Relaxed crystal structures

ZnCoSe2 (P-4m2), relaxed in r2SCAN:
{"group": "P-4m2", "cell": {"a": 3.964, "c": 5.598}, "sites": [["Zn", "1a", 0, 0, 0], ["Co", "1c", 0.5, 0.5, 0.5], ["Se", "2g", 0, 0.5, 0.2568]]}

ZnNiSe2 (Pmm2), relaxed in r2SCAN:
{"group": "Pmm2", "cell": {"a": 3.866, "b": 4.17, "c": 5.356}, "sites": [["Zn", "1a", 0, 0, 0], ["Ni", "1d", 0.5, 0.5, 0.4876], ["Se", "1b", 0, 0.5, 0.7505], ["Se", "1c", 0.5, 0, 0.2788]]}

CoFeSe2 (P-4m2), relaxed in HSEsol:
{"group": "P-4m2", "cell": {"a": 3.935, "c": 5.74}, "sites": [["Fe", "1a", 0, 0, 0], ["Co", "1c", 0.5, 0.5, 0.5], ["Se", "2g", 0, 0.5, 0.2568]]}

ZnFeSe2 (R3m), relaxed in HSEsol:
{"group": "R3m", "cell": {"a": 3.997, "c": 19.67}, "sites": [["Zn", "3a", 0, 0, 0], ["Fe", "3a", 0, 0, 0.5], ["Se", "3a", 0, 0, 0.1243], ["Se", "3a", 0, 0, 0.6254]]}

ZnCrSe2 (P-4m2), relaxed in HSEsol:
{"group": "P-4m2", "cell": {"a": 3.901, "c": 6.025}, "sites": [["Zn", "1a", 0, 0, 0], ["Cr", "1c", 0.5, 0.5, 0.5], ["Se", "2g", 0, 0.5, 0.2416]]}

CoMnSe2 (I-42d), relaxed in HSEsol:
{"group": "I-42d", "cell": {"a": 5.702, "c": 11.395}, "sites": [["Mn", "4a", 0, 0, 0], ["Co", "4b", 0, 0, 0.5], ["Se", "8d", 0.2651, 0.25, 0.125]]}

CoMnSe2 (P-4m2), relaxed in r2SCAN:
{"group": "P-4m2", "cell": {"a": 4.014, "c": 5.706}, "sites": [["Mn", "1a", 0, 0, 0], ["Co", "1c", 0.5, 0.5, 0.5], ["Se", "2g", 0, 0.5, 0.2639]]}
